Relaxed surfaces of Zn3CrN4 (Pmn21)

Miller indices refer to the conventional cell with roughly a = 6.4 Å, b = 5.5 Å, c = 5.3 Å. A slab's termination, or an adsorbate's site, needn't be the most stable one. Unless it was free, the lattice is the bulk crystal's, which may come from another functional.

A (010) slab (4 Cr, 16 N and 12 Zn atoms), relaxed in r2SCAN:
32
Lattice="5.2104 0 0 0 6.3179 0 0 0 23.3743" pbc="T T F"
N 4.614 1.732 7.205
N 4.614 4.586 7.205
Zn 2.737 1.606 7.463
Zn 2.737 4.712 7.463
Zn 0.011 0 7.947
Cr 5.192 3.159 7.942
N 1.734 3.159 7.968
N 1.976 0 8.232
N 4.605 3.159 9.644
Cr 2.563 0 9.923
N 4.268 0 9.886
Zn 2.613 3.159 9.892
N 1.993 1.439 10.732
Zn 5.191 1.601 10.708
Zn 5.191 4.717 10.708
N 1.993 4.879 10.732
N 4.599 1.72 12.642
N 4.599 4.598 12.642
Zn 2.586 1.558 12.666
Zn 2.586 4.76 12.666
Zn 0.008 0 13.482
N 1.663 3.159 13.488
Cr 5.168 3.159 13.451
N 2 0 13.73
N 4.581 3.159 15.142
Cr 2.587 0 15.432
N 4.34 0 15.407
Zn 2.616 3.159 15.428
Zn 0.131 1.553 15.911
Zn 0.131 4.765 15.911
N 2.009 1.427 16.169
N 2.009 4.891 16.169

A (110) slab (6 Cr, 24 N and 18 Zn atoms), relaxed in r2SCAN:
48
Lattice="5.2104 0 0 0 8.3643 0 0 0 25.9507" pbc="T T F"
N 1.99 7.941 7.236
Zn 0.114 7.657 7.425
N 4.607 5.865 7.609
Zn 2.731 6.223 7.71
N 1.985 2.21 8.247
Cr 2.579 0.646 8.443
N 4.353 0.639 8.437
Zn 0.078 2.314 8.408
N 1.713 5.339 9.118
Cr 5.189 5.334 9.131
Zn 2.605 3.59 9.532
N 4.586 3.721 9.515
N 2.018 0.046 10.05
Zn 0.008 8.333 10.23
N 4.615 6.422 10.386
Zn 2.592 6.563 10.559
Zn 5.191 3.031 11.334
N 2.001 3.141 11.42
Zn 2.59 1.216 11.556
N 4.599 1.141 11.724
N 2.004 5.839 12.338
Zn 5.208 5.973 12.252
Cr 2.579 4.211 12.662
N 4.301 4.225 12.691
N 1.696 0.573 13.259
Cr 5.184 0.587 13.289
N 4.609 7.324 13.613
Zn 2.603 7.189 13.698
N 1.994 3.658 14.227
Zn 5.195 3.582 14.395
N 4.606 1.657 14.531
Zn 2.586 1.767 14.617
Zn 5.197 6.6 15.391
N 2.01 6.74 15.565
Zn 2.613 4.829 15.721
N 4.623 4.752 15.901
N 1.981 1.077 16.436
Zn 0 1.208 16.418
Cr 2.583 7.829 16.82
N 4.318 7.823 16.832
Zn 2.684 2.484 17.543
N 1.747 4.159 17.514
Cr 5.184 4.152 17.508
N 4.59 2.588 17.704
Zn 0.126 6.94 18.241
N 2.002 7.297 18.342
Zn 2.719 5.506 18.526
N 4.595 5.221 18.715

A (120) slab (10 Cr, 40 N and 30 Zn atoms), relaxed in r2SCAN:
80
Lattice="5.2104 0 0 0 13.7736 0 0 0 27.6618" pbc="T T F"
N 4.581 3.477 7.205
Zn 2.715 3.82 7.381
N 1.97 5.598 7.506
Zn 0.095 5.231 7.597
N 4.614 0.875 8.382
N 1.73 2.529 8.455
Cr 5.184 2.478 8.466
Zn 2.728 0.906 8.659
N 4.342 6.245 8.958
Cr 2.571 6.253 8.97
N 1.976 7.801 9.272
Zn 0.068 7.843 9.458
N 4.643 11.502 9.831
Zn 0.025 13.394 9.771
N 4.617 3.183 10.02
Zn 2.75 11.698 10.025
N 1.995 13.48 10.004
Zn 2.609 3.308 10.232
N 2.011 5.194 10.328
Zn 0 5.039 10.452
Zn 2.609 8.695 10.923
N 4.588 8.86 10.943
N 1.722 10.486 11.108
Cr 5.199 10.516 11.093
N 4.283 0.373 11.541
Cr 2.574 0.384 11.561
Zn 5.194 2.188 11.633
N 2.005 2.022 11.696
Zn 2.589 5.843 12.113
N 4.602 5.72 12.243
Zn 5.19 7.642 12.459
N 2 7.714 12.595
N 4.607 11.152 12.628
Zn 2.599 11.206 12.841
N 2.001 13.157 12.88
Zn 5.197 13.031 12.96
N 4.605 3.055 13.349
Zn 2.604 2.913 13.412
N 1.694 4.705 13.533
Cr 5.182 4.71 13.556
Cr 2.577 8.347 14.106
N 4.299 8.352 14.129
Zn 5.209 10.144 14.25
N 2 10.002 14.312
Zn 2.592 0.026 14.702
Zn 5.204 1.851 14.821
N 4.606 13.673 14.781
N 2.002 1.905 15.034
N 4.605 5.343 15.067
Zn 2.585 5.415 15.203
N 1.996 7.336 15.419
Zn 5.194 7.214 15.549
Zn 2.589 10.869 16.029
N 4.61 11.035 15.966
N 1.678 12.684 16.121
Cr 5.179 12.673 16.101
Cr 2.594 2.541 16.568
N 4.328 2.571 16.554
N 1.982 4.197 16.719
Zn 0.004 4.362 16.739
Zn 2.605 8.018 17.209
N 4.616 7.863 17.334
Zn 0.004 9.749 17.43
Zn 0.145 1.359 17.637
N 2.012 9.874 17.641
N 4.6 13.351 17.658
N 2.038 1.555 17.831
Zn 2.63 13.437 17.891
Zn 2.674 5.214 18.203
N 4.581 5.256 18.39
N 1.737 6.812 18.704
Cr 5.176 6.804 18.692
Zn 0.123 12.151 19.003
N 4.335 10.528 19.206
Cr 2.579 10.579 19.196
N 2.009 12.182 19.28
Zn 2.701 7.826 20.064
N 4.575 7.459 20.156
Zn 0.11 9.237 20.281
N 1.976 9.58 20.457

A (230) slab (14 Cr, 56 N and 42 Zn atoms), relaxed in r2SCAN:
112
Lattice="5.2104 0 0 0 21.8959 0 0 0 26.9098" pbc="T T F"
N 4.578 3.056 7.224
N 1.968 5.196 7.276
Zn 2.713 3.416 7.361
Zn 0.095 4.839 7.411
Cr 5.181 2.209 8.593
N 1.727 2.261 8.577
N 4.34 5.997 8.648
N 4.613 0.607 8.686
Cr 2.569 6.011 8.657
N 1.978 7.586 8.773
N 4.603 11.266 8.862
N 1.987 13.369 8.892
Zn 2.728 0.673 8.955
Zn 0.072 7.637 8.954
Zn 2.727 11.592 9.03
Zn 0.11 13.057 9.017
N 4.613 3.08 10.061
N 2.007 5.119 10.127
Zn 0.022 21.425 10.217
Zn 2.604 3.233 10.258
Zn 5.206 4.972 10.273
Zn 2.6 8.671 10.31
N 4.584 8.804 10.323
N 1.706 10.468 10.251
Cr 5.184 10.458 10.258
Cr 2.576 14.194 10.276
N 4.351 14.194 10.265
N 1.983 15.766 10.36
N 1.992 21.532 10.425
Zn 0.075 15.854 10.517
N 4.642 19.544 10.453
Zn 2.75 19.765 10.616
N 4.61 11.29 11.7
N 2.016 13.308 11.749
Zn 5.189 2.28 11.784
Zn 2.585 5.966 11.827
N 1.726 18.671 11.821
Cr 5.2 18.711 11.819
Cr 2.571 0.48 11.898
N 4.279 0.463 11.884
N 2.003 2.126 11.863
Zn 2.588 11.394 11.899
Zn 0.005 13.194 11.89
Zn 2.611 16.872 11.887
N 4.585 17.043 11.853
N 4.596 5.849 11.976
Zn 5.188 7.777 11.974
N 1.997 7.882 12.083
N 4.612 19.509 13.267
N 1.996 21.523 13.316
N 4.607 3.336 13.397
N 1.693 4.999 13.373
Cr 5.18 5.001 13.401
Zn 5.207 10.486 13.441
Zn 2.595 19.575 13.443
Zn 2.601 3.206 13.468
Cr 2.575 8.691 13.509
N 4.298 8.693 13.537
N 2.002 10.356 13.513
Zn 2.578 14.164 13.457
Zn 5.2 16.013 13.467
Zn 5.183 21.424 13.453
N 4.601 14.065 13.594
N 2.007 16.08 13.643
N 4.602 5.811 14.827
Zn 2.583 5.916 14.936
N 1.991 7.844 14.933
Zn 2.61 0.499 15.02
Zn 5.193 2.298 15.011
N 4.608 11.567 15.047
N 1.674 13.229 15.026
Cr 5.176 13.212 15.011
Zn 0.006 18.716 15.023
Zn 5.19 7.726 15.083
Zn 2.584 11.412 15.126
Cr 2.595 16.878 15.091
N 4.331 16.917 15.088
N 1.98 18.545 15.057
N 4.621 0.384 15.161
N 2.005 2.403 15.21
Zn 0.145 15.824 16.294
Zn 2.68 19.734 16.393
N 4.597 14.056 16.484
N 2.037 16.045 16.457
N 4.588 19.822 16.549
N 1.978 4.889 16.587
Zn 5.205 5.021 16.599
Zn 2.601 8.72 16.637
N 1.746 21.394 16.645
Cr 5.181 21.394 16.634
Cr 2.578 3.235 16.651
N 4.312 3.224 16.659
Zn 5.21 10.46 16.652
Zn 2.627 14.164 16.693
N 4.612 8.574 16.782
N 2.007 10.613 16.849
Zn 2.716 0.635 17.893
Zn 0.122 2.1 17.88
N 4.592 0.323 18.018
N 1.998 2.426 18.048
Zn 2.677 6.055 17.956
Zn 0.123 13.019 17.955
N 4.583 6.106 18.137
N 2.008 13.085 18.224
N 1.735 7.696 18.262
Cr 5.174 7.681 18.252
N 4.332 11.432 18.333
Cr 2.576 11.484 18.316
Zn 2.7 8.853 19.498
Zn 0.108 10.276 19.549
N 4.573 8.496 19.634
N 1.973 10.637 19.686
